Relaxed structures: Amm2 BaTiO3(100) on F-43m CuBr(100)

2 cells of BaTiO3(100) on 2 of CuBr(100), with [001] along [001]; the film is strained by −0.8% and −1.1% in the plane and +0.9% along its normal. The learned potential PET-MAD placed the film on the substrate, for up to three pairs of terminations. DFT then relaxed up to 6 Å on each side of the interface, with the rest of the substrate held and the rest of the film rigid, and the same atoms of each slab alone.

The interface (10 Ba, 16 Br, 16 Cu, 30 O and 10 Ti atoms), relaxed in r2SCAN+rVV10:
82
Lattice="3.9765 3.9765 0 -3.9765 3.9765 0 0 0 56" pbc="T T F"
Br -1.724 3.981 7.574
Br 1.783 3.982 7.588
Cu -3.946 3.954 8.063
Cu 1.966 1.979 8.951
Cu 1.96 5.986 8.954
Br -0.011 1.989 10.493
Br -0.012 5.964 10.496
Cu 0 0 11.891
Cu 0 3.977 11.891
Br -1.988 3.977 13.297
Br 1.988 3.976 13.297
Cu -1.988 1.988 14.703
Cu 1.988 1.988 14.703
Br 0 1.988 16.109
Br 0 5.965 16.109
Cu 0 0 17.515
Cu 0 3.977 17.515
Br -1.988 3.977 18.921
Br 1.988 3.976 18.921
Cu -1.988 1.988 20.327
Cu 1.988 1.988 20.327
Br 0 1.988 21.733
Br 0 5.965 21.733
Cu 0.003 0.002 23.14
Cu 0.003 3.979 23.131
Br -1.981 3.963 24.537
Br 1.986 3.964 24.537
Cu -1.99 5.953 25.941
Cu 1.996 5.953 25.943
Br 0.003 6.022 27.345
Br 0.003 1.886 27.353
Cu -0.021 3.966 28.522
O -0.045 3.925 30.4
Ba -2.008 5.937 30.446
Ba 1.968 5.934 30.446
O -0.054 7.894 30.522
O -0.046 1.936 32.395
O -2.031 3.923 32.386
O 1.914 3.923 32.388
Ti -3.971 3.971 32.354
Ti 0.002 3.969 32.437
O -0.046 5.888 32.396
O -0.047 3.922 34.395
Ba -2.003 5.941 34.424
Ba 1.975 5.943 34.424
O -0.056 7.889 34.452
O -0.058 1.887 36.418
O -2.081 3.91 36.418
O 1.896 3.91 36.418
Ti -3.93 4.015 36.417
Ti 0.047 4.015 36.417
O -0.058 5.864 36.418
O -0.056 3.912 38.422
Ba -1.996 5.949 38.422
Ba 1.981 5.949 38.422
O -0.056 7.889 38.422
O -0.058 1.887 40.425
O -2.081 3.91 40.424
O 1.896 3.91 40.424
Ti -3.93 4.015 40.424
Ti 0.047 4.015 40.424
O -0.058 5.864 40.425
O -0.056 3.912 42.428
Ba -1.996 5.949 42.428
Ba 1.981 5.949 42.428
O -0.056 7.889 42.428
O -0.059 1.89 44.417
O -2.075 3.907 44.417
O 1.901 3.907 44.417
Ti -3.938 4.008 44.4
Ti 0.039 4.008 44.4
O -0.059 5.867 44.417
O -0.056 3.911 46.416
O -0.056 7.887 46.416
Ba -2.002 5.941 46.49
Ba 1.974 5.941 46.49
Ti -3.933 4.013 48.304
Ti 0.043 4.013 48.304
O -0.091 1.843 48.429
O -2.12 3.873 48.428
O 1.856 3.873 48.428
O -0.091 5.82 48.429

The strained slab of Amm2 BaTiO3(100) alone (10 Ba, 30 O and 10 Ti atoms), relaxed in r2SCAN+rVV10:
50
Lattice="3.9765 3.9765 0 -3.9765 3.9765 0 0 0 32" pbc="T T F"
O -0.044 3.91 7.019
O -0.044 7.887 7.019
Ba -2.009 5.92 7.059
Ba 1.967 5.92 7.059
O -0.04 1.915 8.939
O -2.038 3.913 8.939
Ti -0.006 3.949 8.924
O 1.939 3.913 8.939
O -0.04 5.892 8.939
Ti -0.006 7.926 8.924
O -0.049 3.905 10.972
Ba -2.002 5.929 10.985
Ba 1.975 5.929 10.985
O -0.049 7.882 10.972
O -0.057 1.875 12.964
O -2.079 3.897 12.964
O 1.897 3.897 12.964
Ti -3.929 4.002 12.963
Ti 0.048 4.002 12.963
O -0.057 5.851 12.964
O -0.054 3.9 14.968
Ba -1.994 5.937 14.968
Ba 1.982 5.937 14.968
O -0.054 7.876 14.968
O -0.057 1.875 16.971
O -2.079 3.897 16.971
O 1.897 3.897 16.971
Ti -3.929 4.002 16.97
Ti 0.048 4.002 16.97
O -0.057 5.851 16.971
O -0.054 3.9 18.974
Ba -1.994 5.937 18.974
Ba 1.982 5.937 18.974
O -0.054 7.876 18.974
Ti -3.937 3.996 20.947
Ti 0.04 3.996 20.947
O -0.058 1.878 20.964
O -2.074 3.894 20.964
O 1.903 3.894 20.964
O -0.058 5.854 20.964
O -0.055 3.898 22.962
Ba -2.001 5.929 23.037
Ba 1.976 5.929 23.037
O -0.054 7.875 22.962
Ti -3.932 4 24.85
Ti 0.045 4 24.85
O -0.09 1.831 24.976
O -2.119 3.86 24.974
O 1.857 3.86 24.974
O -0.09 5.808 24.976

The interface (10 Ba, 16 Br, 16 Cu, 30 O and 10 Ti atoms), relaxed in r2SCAN+rVV10:
82
Lattice="3.9765 3.9765 0 -3.9765 3.9765 0 0 0 53.76" pbc="T T F"
Br -1.724 3.981 6.608
Br 1.783 3.982 6.622
Cu -3.946 3.954 7.097
Cu 1.966 1.979 7.984
Cu 1.96 5.986 7.987
Br -0.011 1.989 9.527
Br -0.012 5.964 9.529
Cu 0 0 10.925
Cu 0 3.977 10.925
Br -1.988 3.977 12.331
Br 1.988 3.976 12.331
Cu -1.988 1.988 13.737
Cu 1.988 1.988 13.737
Br 0 1.988 15.143
Br 0 5.965 15.143
Cu 0 0 16.549
Cu 0 3.977 16.549
Br -1.988 3.977 17.954
Br 1.988 3.976 17.954
Cu -1.988 1.988 19.36
Cu 1.988 1.988 19.36
Br 0 1.988 20.766
Br 0 5.965 20.766
Cu -3.963 3.978 22.179
Cu 0.01 3.978 22.162
Br -1.969 3.971 23.574
Br 1.988 3.973 23.57
Cu 1.983 1.982 24.99
Cu 1.982 5.953 24.993
Br 0 1.856 26.366
Br -0.001 6.117 26.363
Cu -0.002 3.99 27.363
O -1.944 2.006 29.201
O 0.086 3.983 29.241
O -1.943 5.964 29.201
Ti 0.248 1.929 29.286
O -3.887 3.984 29.265
Ti 0.247 6.043 29.287
Ba 2.135 3.995 31.145
O 0.122 1.981 31.2
Ba -1.8 3.994 31.156
O 0.122 5.972 31.199
O -1.893 1.977 33.2
Ti 0.22 2.063 33.212
O -3.854 3.941 33.204
O 0.124 3.937 33.201
O -1.891 5.953 33.2
Ti 0.219 6.048 33.212
O 0.125 1.976 35.193
Ba -1.815 4.014 35.193
Ba 2.161 4.014 35.193
O 0.125 5.953 35.193
O -1.9 1.974 37.196
Ti 0.227 2.079 37.195
O -3.854 3.928 37.197
O 0.122 3.928 37.197
O -1.9 5.951 37.196
Ti 0.227 6.055 37.195
O 0.125 1.976 39.2
Ba -1.815 4.014 39.2
Ba 2.161 4.014 39.2
O 0.125 5.953 39.2
O -1.9 1.974 41.203
Ti 0.227 2.079 41.202
O -3.854 3.928 41.203
O 0.122 3.928 41.203
O -1.9 5.951 41.203
Ti 0.227 6.055 41.202
O 0.129 1.981 43.187
Ba -1.823 4.005 43.183
Ba 2.154 4.005 43.183
O 0.129 5.957 43.187
O -1.859 1.988 45.228
Ti 0.17 2.025 45.24
O -3.838 3.967 45.229
O 0.139 3.967 45.229
O -1.859 5.965 45.228
Ti 0.17 6.002 45.24
O 0.134 1.986 47.142
Ba -1.833 3.995 47.105
Ba 2.144 3.995 47.105
O 0.134 5.962 47.142

The strained slab of Amm2 BaTiO3(100) alone (10 Ba, 30 O and 10 Ti atoms), relaxed in r2SCAN+rVV10:
50
Lattice="3.9765 3.9765 0 -3.9765 3.9765 0 0 0 32" pbc="T T F"
O -1.937 1.942 7.032
O -3.885 3.891 7.032
O 0.091 3.891 7.032
O -1.937 5.919 7.032
Ti 0.227 2.079 7.149
Ti 0.227 6.056 7.149
O 0.127 1.979 9.031
Ba -1.821 4.008 8.952
Ba 2.156 4.008 8.952
O 0.127 5.955 9.031
O -1.89 1.978 11.035
Ti 0.225 2.078 11.049
O -3.851 3.938 11.035
O 0.126 3.938 11.035
O -1.89 5.954 11.035
Ti 0.225 6.054 11.049
O 0.129 1.981 13.025
Ba -1.811 4.018 13.025
Ba 2.165 4.018 13.025
O 0.129 5.957 13.025
O -1.896 1.978 15.028
Ti 0.231 2.083 15.027
O -3.85 3.932 15.029
O 0.126 3.932 15.029
O -1.896 5.955 15.028
Ti 0.231 6.06 15.027
O 0.129 1.981 17.032
Ba -1.811 4.018 17.032
Ba 2.165 4.018 17.032
O 0.129 5.957 17.032
O -1.896 1.978 19.035
Ti 0.231 2.083 19.034
O -3.85 3.932 19.035
O 0.126 3.932 19.035
O -1.896 5.955 19.035
Ti 0.231 6.06 19.034
O 0.133 1.985 21.019
Ba -1.819 4.01 21.015
Ba 2.158 4.01 21.015
O 0.133 5.961 21.019
O -1.856 1.992 23.06
Ti 0.174 2.029 23.072
O -3.834 3.971 23.061
O 0.143 3.971 23.061
O -1.856 5.969 23.06
Ti 0.174 6.006 23.072
Ba -1.829 3.999 24.937
Ba 2.148 3.999 24.937
O 0.138 1.99 24.975
O 0.138 5.966 24.975

The interface (10 Ba, 16 Br, 16 Cu, 30 O and 10 Ti atoms), relaxed in r2SCAN+rVV10:
82
Lattice="3.9765 3.9765 0 -3.9765 3.9765 0 0 0 57.6" pbc="T T F"
Br 1.957 3.978 6.896
Cu 1.988 2.698 8.809
Cu 1.988 5.256 8.811
Br -0.003 1.989 9.986
Br -0.004 5.969 9.986
Cu -0.002 0.002 11.384
Cu 0.003 3.979 11.381
Br -1.988 3.977 12.803
Br 1.988 3.976 12.803
Cu -1.988 1.988 14.209
Cu 1.988 1.988 14.209
Br 0 1.988 15.614
Br 0 5.965 15.614
Cu 0 0 17.02
Cu 0 3.977 17.02
Br -1.988 3.977 18.426
Br 1.988 3.976 18.426
Cu -1.988 1.988 19.832
Cu 1.988 1.988 19.832
Br 0 1.988 21.238
Br 0 5.965 21.238
Cu 0 0 22.644
Cu 0 3.977 22.644
Br -1.987 3.877 24.013
Br 1.987 4.13 24.045
Cu 1.954 2.048 25.116
Cu -1.972 2.249 25.855
Br -0.166 5.67 26.747
Br 0.167 1.643 26.779
Cu -0.734 3.542 27.821
Cu -3.184 3.486 27.912
Br -1.908 3.798 29.827
Ba 1.638 1.775 32.785
O -0.351 3.741 32.778
O 3.599 3.74 32.772
Ba 1.64 5.746 32.78
O -0.365 1.746 34.688
O -2.361 3.742 34.682
O 1.616 3.743 34.697
Ti -0.331 3.772 34.661
Ti 3.643 3.772 34.657
O -0.365 5.723 34.689
Ba 1.649 1.777 36.72
O -0.376 3.732 36.736
O 3.605 3.732 36.735
Ba 1.649 5.754 36.719
O -0.382 1.701 38.708
O -2.404 3.723 38.708
O 1.572 3.723 38.708
Ti -0.277 3.828 38.707
Ti 3.7 3.828 38.707
O -0.382 5.678 38.708
Ba 1.658 1.786 40.712
O -0.379 3.726 40.712
O 3.597 3.726 40.712
Ba 1.658 5.763 40.712
O -0.382 1.701 42.715
O -2.404 3.723 42.714
O 1.572 3.723 42.714
Ti -0.277 3.828 42.714
Ti 3.7 3.828 42.714
O -0.382 5.678 42.715
Ba 1.658 1.786 44.718
O -0.379 3.726 44.718
O 3.597 3.726 44.718
Ba 1.658 5.763 44.718
O -0.383 1.704 46.708
O -2.399 3.72 46.707
O 1.578 3.72 46.707
Ti -0.285 3.822 46.691
Ti 3.692 3.822 46.691
O -0.383 5.681 46.708
O -0.379 3.724 48.706
O 3.597 3.724 48.706
Ba 1.651 1.779 48.78
Ba 1.651 5.755 48.78
Ti -0.28 3.826 50.594
Ti 3.696 3.826 50.594
O -0.414 1.657 50.719
O -2.444 3.687 50.718
O 1.532 3.686 50.718
O -0.414 5.634 50.719
